Relaxed structures: Fm-3m CaF2(111) on R-3m AgScO2(01-12)

7 cells of CaF2(111) on 4 of AgScO2(01-12), with [1-21] along [2-1-10]; the film is strained by −3.7% and −3.8% in the plane and +4.1% along its normal. The learned potential PET-MAD placed the film on the substrate, for up to three pairs of terminations. DFT then relaxed up to 6 Å on each side of the interface, with the rest of the substrate held and the rest of the film rigid, and the same atoms of each slab alone.

The interface (28 Ag, 42 Ca, 84 F, 56 O and 28 Sc atoms), relaxed in r2SCAN+rVV10:
238
Lattice="-6.3988 0 0 -3.1994 -12.9208 0 0 0 50.4" pbc="T T F"
O -6.4 -9.298 6.854
O -3.2 -9.298 6.854
O -6.4 -2.837 6.854
O -3.201 -2.837 6.854
Ag -6.4 -11.272 7.433
Ag -3.2 -11.272 7.433
Sc -7.997 -8.239 7.443
Sc -4.798 -8.239 7.443
Ag -6.4 -4.811 7.433
Ag -3.2 -4.811 7.433
Sc -4.798 -1.779 7.443
Sc -1.598 -1.779 7.443
O -6.399 -6.842 7.879
O -3.199 -6.842 7.879
O -6.399 -0.381 7.879
O -3.199 -0.381 7.879
O -7.998 -8.452 9.457
O -4.799 -8.452 9.457
O -4.799 -1.992 9.457
O -1.599 -1.992 9.457
Ag -7.997 -10.435 10.039
Ag -4.798 -10.435 10.039
Sc -6.399 -7.164 9.963
Sc -3.2 -7.164 9.963
Ag -4.798 -3.974 10.039
Ag -1.599 -3.974 10.039
Sc -6.399 -0.703 9.963
Sc -3.2 -0.703 9.963
O -7.997 -12.421 10.574
O -4.798 -12.421 10.574
O -4.798 -5.961 10.574
O -1.599 -5.961 10.574
O -6.399 -7.649 12.033
O -3.199 -7.649 12.033
O -6.399 -1.188 12.033
O -3.199 -1.188 12.033
Sc -7.998 -12.86 12.624
Sc -4.799 -12.86 12.624
Ag -6.399 -9.629 12.624
Ag -3.199 -9.629 12.624
Sc -4.799 -6.399 12.624
Sc -1.6 -6.399 12.624
Ag -6.399 -3.169 12.624
Ag -3.199 -3.169 12.624
O -6.399 -11.61 13.215
O -3.199 -11.61 13.215
O -6.399 -5.149 13.215
O -3.199 -5.149 13.215
O -7.998 -6.857 14.688
O -4.799 -6.857 14.688
O -4.799 -0.396 14.688
O -1.6 -0.396 14.688
Sc -6.399 -12.067 15.279
Sc -3.199 -12.067 15.279
Ag -7.999 -8.837 15.279
Ag -4.799 -8.837 15.279
Sc -6.399 -5.607 15.279
Sc -3.199 -5.607 15.279
Ag -4.799 -2.377 15.279
Ag -1.6 -2.377 15.279
O -7.998 -10.818 15.87
O -4.799 -10.818 15.87
O -4.799 -4.357 15.87
O -1.6 -4.357 15.87
O -6.399 -12.525 17.343
O -3.199 -12.525 17.343
O -6.399 -6.064 17.343
O -3.199 -6.064 17.343
Sc -7.998 -11.275 17.934
Sc -4.799 -11.275 17.934
Ag -6.399 -8.045 17.934
Ag -3.199 -8.045 17.934
Sc -4.799 -4.815 17.934
Sc -1.6 -4.815 17.934
Ag -6.399 -1.584 17.934
Ag -3.199 -1.584 17.934
O -6.399 -10.025 18.525
O -3.199 -10.025 18.525
O -6.399 -3.565 18.525
O -3.199 -3.565 18.525
O -7.997 -11.732 19.977
O -4.811 -11.748 19.978
O -4.79 -5.264 19.991
O -1.599 -5.275 19.998
Ag -4.79 -7.259 20.523
Ag -4.805 -0.796 20.517
Ag -1.582 -0.828 20.515
Sc -6.405 -10.48 20.579
Sc -3.208 -10.519 20.591
Ag -8.007 -7.276 20.551
Sc -6.39 -4.051 20.602
Sc -3.196 -4.041 20.599
O -4.792 -9.233 21.113
O -8.022 -9.259 21.161
O -4.794 -2.758 21.151
O -1.588 -2.805 21.165
O -6.381 -10.895 22.618
O -3.243 -10.928 22.636
O -6.341 -4.439 22.671
O -3.238 -4.411 22.698
Ag -6.329 -12.912 22.92
Ag -6.394 -6.489 23.038
Ag -3.182 -6.47 23.031
Ag -0.038 -0.041 23.064
Sc -8.017 -9.628 23.213
Sc -4.811 -9.556 23.163
Sc -1.591 -3.184 23.204
Sc -4.784 -3.015 23.191
O -6.412 -8.457 23.657
O -3.115 -1.88 23.723
O -3.208 -8.418 23.772
O -6.445 -1.995 23.785
F -8.056 -10.921 25.027
F -4.735 -9.995 25.335
F -1.485 -4.171 25.254
F -4.663 -2.848 25.434
F -4.628 -6.02 25.483
F -1.354 -0.444 25.575
F -7.784 -7.892 25.812
Ca -3.467 -0.78 25.94
Ca -3.542 -7.969 26.082
Ca -6.715 -2.337 26.235
Ca -3.546 -11.603 26.378
Ca -6.757 -9.727 26.45
Ca -6.706 -6.102 26.412
Ca -3.53 -4.353 26.517
F -5.468 -0.5 26.896
F -5.863 -11.709 27.089
F -2.472 -2.433 27.113
F -2.578 -9.775 27.241
F -5.538 -7.956 27.192
F -2.459 -6.104 27.235
F -5.76 -4.242 27.258
F -3.572 -11.714 28.686
F -6.729 -2.317 28.686
F -6.746 -9.785 28.755
F -3.526 -7.933 28.847
F -6.727 -6.131 28.773
F -3.544 -4.247 28.792
F -3.558 -0.614 28.779
Ca -5.707 -11.681 29.552
Ca -2.497 -9.786 29.599
Ca -5.643 -7.954 29.617
Ca -2.467 -6.126 29.628
Ca -5.692 -4.239 29.61
Ca -2.465 -2.387 29.592
Ca -5.652 -0.566 29.611
F -7.824 -11.632 30.43
F -4.619 -9.849 30.428
F -1.403 -4.237 30.428
F -7.784 -7.965 30.466
F -4.616 -6.077 30.461
F -4.616 -2.419 30.457
F -1.399 -0.56 30.454
F -5.676 -11.642 32.008
F -2.477 -9.796 32.008
F -5.676 -7.951 32.008
F -2.477 -6.105 32.008
F -5.676 -4.259 32.008
F -2.477 -2.413 32.008
F -5.676 -0.567 32.008
Ca -7.809 -11.643 32.854
Ca -4.609 -9.797 32.854
Ca -7.809 -7.951 32.854
Ca -4.609 -6.105 32.854
Ca -1.41 -4.259 32.854
Ca -4.609 -2.413 32.854
Ca -1.41 -0.568 32.854
F -3.542 -11.643 33.699
F -6.742 -9.797 33.699
F -3.542 -7.952 33.699
F -6.742 -6.106 33.699
F -3.542 -4.26 33.699
F -6.742 -2.414 33.699
F -3.542 -0.568 33.699
F -7.809 -11.642 35.27
F -4.61 -9.796 35.27
F -7.809 -7.951 35.27
F -4.61 -6.105 35.27
F -1.411 -4.259 35.27
F -4.61 -2.413 35.27
F -1.411 -0.567 35.27
Ca -3.543 -11.643 36.116
Ca -6.742 -9.797 36.116
Ca -3.543 -7.951 36.116
Ca -6.742 -6.105 36.116
Ca -3.543 -4.259 36.116
Ca -6.742 -2.413 36.116
Ca -3.543 -0.568 36.116
F -5.675 -11.643 36.961
F -2.476 -9.797 36.961
F -5.675 -7.952 36.961
F -2.476 -6.106 36.961
F -5.675 -4.26 36.961
F -2.476 -2.414 36.961
F -5.675 -0.568 36.961
F -3.545 -11.644 38.531
F -6.744 -9.798 38.531
F -3.545 -7.952 38.531
F -6.744 -6.106 38.531
F -3.545 -4.26 38.531
F -6.744 -2.415 38.531
F -3.545 -0.569 38.531
Ca -5.682 -11.643 39.384
Ca -2.482 -9.797 39.384
Ca -5.682 -7.951 39.384
Ca -2.482 -6.105 39.384
Ca -5.682 -4.259 39.384
Ca -2.482 -2.413 39.384
Ca -5.682 -0.568 39.384
F -7.81 -11.643 40.228
F -4.611 -9.797 40.228
F -7.81 -7.952 40.228
F -4.611 -6.106 40.228
F -1.411 -4.26 40.228
F -4.611 -2.414 40.228
F -1.411 -0.568 40.228
F -5.675 -11.642 41.775
F -2.475 -9.796 41.775
F -5.675 -7.951 41.775
F -2.475 -6.105 41.775
F -5.675 -4.259 41.775
F -2.475 -2.413 41.775
F -5.675 -0.567 41.775
Ca -7.808 -11.644 42.633
Ca -4.609 -9.798 42.633
Ca -7.808 -7.952 42.633
Ca -4.609 -6.107 42.633
Ca -1.41 -4.261 42.633
Ca -4.609 -2.415 42.633
Ca -1.41 -0.569 42.633
F -3.541 -11.64 43.516
F -6.74 -9.794 43.516
F -3.541 -7.948 43.516
F -6.74 -6.103 43.516
F -3.541 -4.257 43.516
F -6.74 -2.411 43.516
F -3.541 -0.565 43.516

The strained slab of Fm-3m CaF2(111) alone (42 Ca and 84 F atoms), relaxed in r2SCAN+rVV10:
126
Lattice="-6.3988 0 0 -3.1994 -12.9208 0 0 0 32" pbc="T T F"
F -7.805 -11.645 6.993
F -4.606 -9.799 6.993
F -7.805 -7.952 6.993
F -4.606 -6.107 6.993
F -1.406 -4.261 6.993
F -4.606 -2.415 6.993
F -1.406 -0.569 6.993
Ca -3.539 -11.644 7.865
Ca -6.739 -9.798 7.865
Ca -3.54 -7.953 7.865
Ca -6.739 -6.107 7.865
Ca -3.539 -4.261 7.864
Ca -6.739 -2.415 7.865
Ca -3.539 -0.569 7.865
F -5.672 -11.644 8.715
F -2.473 -9.798 8.715
F -5.672 -7.952 8.715
F -2.473 -6.107 8.715
F -5.672 -4.261 8.715
F -2.473 -2.415 8.715
F -5.672 -0.569 8.715
F -3.541 -11.643 10.263
F -6.74 -9.798 10.263
F -3.541 -7.952 10.263
F -6.74 -6.106 10.263
F -3.541 -4.26 10.263
F -6.74 -2.414 10.263
F -3.541 -0.569 10.263
Ca -5.674 -11.643 11.111
Ca -2.474 -9.797 11.111
Ca -5.674 -7.952 11.111
Ca -2.475 -6.106 11.111
Ca -5.674 -4.26 11.111
Ca -2.474 -2.414 11.112
Ca -5.674 -0.568 11.111
F -7.807 -11.643 11.958
F -4.607 -9.797 11.958
F -7.807 -7.952 11.957
F -4.607 -6.106 11.957
F -1.408 -4.26 11.958
F -4.607 -2.414 11.958
F -1.408 -0.568 11.958
F -5.676 -11.642 13.521
F -2.477 -9.796 13.521
F -5.676 -7.951 13.521
F -2.477 -6.105 13.521
F -5.676 -4.259 13.521
F -2.477 -2.413 13.521
F -5.676 -0.567 13.521
Ca -7.808 -11.643 14.367
Ca -4.609 -9.797 14.367
Ca -7.808 -7.951 14.367
Ca -4.609 -6.105 14.367
Ca -1.41 -4.259 14.367
Ca -4.609 -2.413 14.367
Ca -1.41 -0.568 14.367
F -3.542 -11.643 15.212
F -6.742 -9.797 15.212
F -3.542 -7.951 15.212
F -6.742 -6.106 15.212
F -3.542 -4.26 15.212
F -6.742 -2.414 15.212
F -3.542 -0.568 15.212
F -7.809 -11.642 16.783
F -4.61 -9.796 16.783
F -7.809 -7.951 16.783
F -4.61 -6.105 16.783
F -1.41 -4.259 16.783
F -4.61 -2.413 16.783
F -1.41 -0.567 16.783
Ca -3.542 -11.643 17.629
Ca -6.742 -9.797 17.629
Ca -3.542 -7.951 17.629
Ca -6.742 -6.105 17.629
Ca -3.542 -4.259 17.629
Ca -6.742 -2.413 17.629
Ca -3.542 -0.568 17.629
F -5.675 -11.643 18.474
F -2.476 -9.797 18.474
F -5.675 -7.951 18.474
F -2.476 -6.106 18.474
F -5.675 -4.26 18.474
F -2.476 -2.414 18.474
F -5.675 -0.568 18.474
F -3.545 -11.644 20.044
F -6.744 -9.798 20.044
F -3.545 -7.952 20.044
F -6.744 -6.106 20.044
F -3.545 -4.26 20.044
F -6.744 -2.414 20.044
F -3.545 -0.569 20.044
Ca -5.681 -11.643 20.898
Ca -2.482 -9.797 20.898
Ca -5.681 -7.951 20.898
Ca -2.482 -6.105 20.898
Ca -5.681 -4.259 20.898
Ca -2.482 -2.413 20.898
Ca -5.681 -0.568 20.898
F -7.81 -11.643 21.741
F -4.61 -9.797 21.741
F -7.81 -7.952 21.741
F -4.61 -6.106 21.741
F -1.411 -4.26 21.741
F -4.61 -2.414 21.741
F -1.411 -0.568 21.741
F -5.675 -11.642 23.288
F -2.475 -9.796 23.288
F -5.675 -7.95 23.288
F -2.475 -6.105 23.288
F -5.675 -4.259 23.288
F -2.475 -2.413 23.288
F -5.675 -0.567 23.288
Ca -7.808 -11.644 24.146
Ca -4.609 -9.798 24.146
Ca -7.808 -7.952 24.146
Ca -4.609 -6.107 24.146
Ca -1.409 -4.261 24.146
Ca -4.609 -2.415 24.146
Ca -1.409 -0.569 24.146
F -3.54 -11.64 25.029
F -6.74 -9.794 25.029
F -3.54 -7.948 25.029
F -6.74 -6.102 25.029
F -3.54 -4.257 25.029
F -6.74 -2.411 25.029
F -3.54 -0.565 25.029
